Relaxed structures: P63/mmc Tc(0001) on R-3m CdCl2(0001)

13 cells of Tc(0001) on 7 of CdCl2(0001), with [52-70] along [41-50]; the film is strained by +3.1% and +3.1% in the plane and −1.8% along its normal. The learned potential PET-MAD placed the film on the substrate, for up to three pairs of terminations. DFT then relaxed up to 6 Å on each side of the interface, with the rest of the substrate held and the rest of the film rigid, and the same atoms of each slab alone.

The interface (Cd28Cl56Tc78), relaxed in r2SCAN+rVV10:
162
Lattice="-1.9201 9.977 0 -7.6803 -6.6513 0 0 0 48" pbc="T T F"
Cl -7.683 -2.219 7.322
Cl -3.843 -2.219 7.322
Cl -5.763 1.107 7.322
Cl -1.923 1.107 7.322
Cl -7.683 4.432 7.322
Cl -3.843 4.432 7.322
Cl -1.923 7.758 7.322
Cd -5.762 -3.326 8.765
Cd -7.682 -0.001 8.765
Cd -3.842 -0.001 8.765
Cd -0.002 -0.001 8.765
Cd -5.762 3.325 8.765
Cd -1.922 3.325 8.765
Cd -3.842 6.65 8.765
Cl -7.683 -4.435 10.201
Cl -5.763 -1.109 10.201
Cl -1.923 -1.109 10.201
Cl -7.683 2.217 10.201
Cl -3.843 2.217 10.201
Cl -5.763 5.542 10.201
Cl -1.923 5.542 10.201
Cl -5.76 -3.326 13.162
Cl -7.68 0 13.162
Cl -3.84 0 13.162
Cl 0 0 13.162
Cl -5.76 3.326 13.162
Cl -1.92 3.326 13.162
Cl -3.84 6.651 13.162
Cd -7.68 -4.434 14.602
Cd -5.76 -1.109 14.602
Cd -1.92 -1.109 14.602
Cd -7.68 2.217 14.602
Cd -3.84 2.217 14.602
Cd -5.76 5.543 14.602
Cd -1.92 5.543 14.602
Cl -7.68 -2.217 16.041
Cl -3.84 -2.217 16.041
Cl -5.76 1.109 16.041
Cl -1.92 1.109 16.041
Cl -7.68 4.434 16.041
Cl -3.84 4.434 16.041
Cl -1.92 7.76 16.041
Cl -7.68 -4.434 18.955
Cl -5.76 -1.109 18.955
Cl -1.92 -1.109 18.955
Cl -7.68 2.217 18.955
Cl -3.84 2.217 18.955
Cl -5.76 5.543 18.955
Cl -1.92 5.543 18.955
Cd -7.68 -2.217 20.394
Cd -3.84 -2.217 20.394
Cd -5.76 1.109 20.394
Cd -1.92 1.109 20.394
Cd -7.68 4.434 20.394
Cd -3.84 4.434 20.394
Cd -1.92 7.76 20.394
Cl -5.76 -3.326 21.833
Cl -7.68 0 21.833
Cl -3.84 0 21.833
Cl 0 0 21.833
Cl -5.76 3.326 21.833
Cl -1.92 3.326 21.833
Cl -3.84 6.651 21.833
Cl -1.888 1.048 24.573
Cl -5.751 1.094 24.578
Cl -3.767 4.402 24.587
Cl -1.881 7.724 24.732
Cl -3.901 -2.358 24.884
Cl -7.538 -2.293 24.882
Cl -7.658 4.542 24.915
Cd -3.768 -0.064 25.929
Cd -7.61 -0.061 26.047
Cd -9.56 3.32 26.032
Cd -5.745 3.26 25.952
Cd -1.883 3.318 25.967
Cd -3.827 6.6 26.039
Cl -3.784 2.144 27.485
Cl -1.927 -1.17 27.617
Cl -7.645 2.214 27.635
Cl -1.819 5.496 27.647
Cl -5.644 -0.586 27.656
Cl -0.485 1.923 27.672
Cl -5.187 5.117 27.68
Cd -5.678 -3.408 27.909
Tc -2.508 -0.547 30.221
Tc -5.379 -0.276 30.215
Tc -0.888 1.801 30.216
Tc -3.732 2.062 30.177
Tc -6.59 2.3 30.236
Tc -2.09 4.413 30.244
Tc -4.931 4.649 30.222
Tc -4.159 -2.799 30.281
Tc -6.998 -2.55 30.285
Tc -8.175 -0.012 30.292
Tc -9.315 2.553 30.282
Tc -7.715 4.859 30.28
Tc -3.275 6.924 30.29
Tc -4.03 -1.167 32.239
Tc -2.418 1.12 32.198
Tc -5.198 1.365 32.2
Tc -0.807 3.393 32.245
Tc -3.594 3.651 32.21
Tc -6.371 3.912 32.242
Tc -7.294 -5.795 32.253
Tc -5.655 -3.495 32.257
Tc -6.825 -0.928 32.26
Tc -8.005 1.626 32.261
Tc -1.966 5.961 32.268
Tc -4.764 6.213 32.258
Tc -3.154 8.543 32.253
Tc -4.161 -2.785 34.501
Tc -6.974 -2.534 34.501
Tc -2.534 -0.48 34.498
Tc -5.345 -0.226 34.496
Tc -8.152 0.028 34.51
Tc -0.917 1.814 34.497
Tc -3.718 2.068 34.49
Tc -6.518 2.325 34.501
Tc -9.327 2.585 34.506
Tc -2.103 4.37 34.501
Tc -4.899 4.627 34.497
Tc -7.71 4.887 34.502
Tc -3.269 6.94 34.509
Tc -7.3 -5.786 36.553
Tc -5.675 -3.484 36.553
Tc -4.051 -1.182 36.553
Tc -6.857 -0.926 36.553
Tc -2.426 1.121 36.553
Tc -5.232 1.377 36.553
Tc -8.038 1.632 36.553
Tc -0.801 3.423 36.553
Tc -3.607 3.679 36.553
Tc -6.414 3.935 36.553
Tc -1.983 5.981 36.553
Tc -4.789 6.237 36.553
Tc -3.164 8.539 36.553
Tc -4.203 -2.795 38.72
Tc -7.009 -2.539 38.72
Tc -2.578 -0.492 38.72
Tc -5.384 -0.236 38.72
Tc -8.191 0.019 38.72
Tc -0.953 1.81 38.72
Tc -3.76 2.066 38.72
Tc -6.566 2.322 38.72
Tc -9.372 2.578 38.72
Tc -2.135 4.368 38.72
Tc -4.941 4.624 38.72
Tc -7.747 4.88 38.72
Tc -3.317 6.927 38.72
Tc -7.303 -5.779 40.748
Tc -5.678 -3.477 40.748
Tc -4.054 -1.174 40.748
Tc -6.86 -0.919 40.748
Tc -2.429 1.128 40.748
Tc -5.235 1.384 40.748
Tc -8.041 1.64 40.748
Tc -0.804 3.43 40.748
Tc -3.611 3.686 40.748
Tc -6.417 3.942 40.748
Tc -1.986 5.989 40.748
Tc -4.792 6.244 40.748
Tc -3.167 8.547 40.748

The strained slab of P63/mmc Tc(0001) alone (Tc78), relaxed in r2SCAN+rVV10:
78
Lattice="-1.9201 9.977 0 -7.6803 -6.6513 0 0 0 24" pbc="T T F"
Tc -4.117 -2.846 6.749
Tc -6.923 -2.591 6.749
Tc -2.492 -0.544 6.749
Tc -5.298 -0.288 6.749
Tc -8.104 -0.032 6.749
Tc -0.867 1.758 6.749
Tc -3.674 2.014 6.749
Tc -6.48 2.27 6.749
Tc -9.286 2.526 6.749
Tc -2.049 4.317 6.749
Tc -4.855 4.572 6.749
Tc -7.661 4.828 6.749
Tc -3.23 6.875 6.749
Tc -7.226 -5.832 8.736
Tc -5.602 -3.53 8.736
Tc -3.977 -1.227 8.736
Tc -6.783 -0.972 8.736
Tc -2.352 1.075 8.736
Tc -5.159 1.331 8.736
Tc -7.965 1.586 8.736
Tc -0.728 3.377 8.736
Tc -3.534 3.633 8.736
Tc -6.34 3.889 8.736
Tc -1.909 5.935 8.736
Tc -4.715 6.191 8.736
Tc -3.091 8.494 8.736
Tc -4.114 -2.822 10.997
Tc -6.921 -2.567 10.997
Tc -2.49 -0.52 10.997
Tc -5.296 -0.264 10.997
Tc -8.102 -0.008 10.997
Tc -0.865 1.782 10.997
Tc -3.671 2.038 10.997
Tc -6.478 2.294 10.997
Tc -9.284 2.55 10.997
Tc -2.047 4.34 10.997
Tc -4.853 4.596 10.997
Tc -7.659 4.852 10.997
Tc -3.228 6.899 10.997
Tc -7.253 -5.82 13.054
Tc -5.629 -3.518 13.054
Tc -4.004 -1.215 13.054
Tc -6.81 -0.959 13.054
Tc -2.379 1.087 13.054
Tc -5.186 1.343 13.054
Tc -7.992 1.599 13.054
Tc -0.754 3.39 13.054
Tc -3.561 3.646 13.054
Tc -6.367 3.901 13.054
Tc -1.936 5.948 13.054
Tc -4.742 6.204 13.054
Tc -3.118 8.506 13.054
Tc -4.156 -2.828 15.221
Tc -6.962 -2.572 15.221
Tc -2.531 -0.526 15.221
Tc -5.338 -0.27 15.221
Tc -8.144 -0.014 15.221
Tc -0.907 1.777 15.221
Tc -3.713 2.033 15.221
Tc -6.519 2.288 15.221
Tc -9.325 2.544 15.221
Tc -2.088 4.335 15.221
Tc -4.895 4.591 15.221
Tc -7.701 4.847 15.221
Tc -3.27 6.893 15.221
Tc -7.256 -5.813 17.249
Tc -5.632 -3.51 17.249
Tc -4.007 -1.208 17.249
Tc -6.813 -0.952 17.249
Tc -2.382 1.094 17.249
Tc -5.189 1.35 17.249
Tc -7.995 1.606 17.249
Tc -0.758 3.397 17.249
Tc -3.564 3.653 17.249
Tc -6.37 3.908 17.249
Tc -1.939 5.955 17.249
Tc -4.745 6.211 17.249
Tc -3.121 8.513 17.249
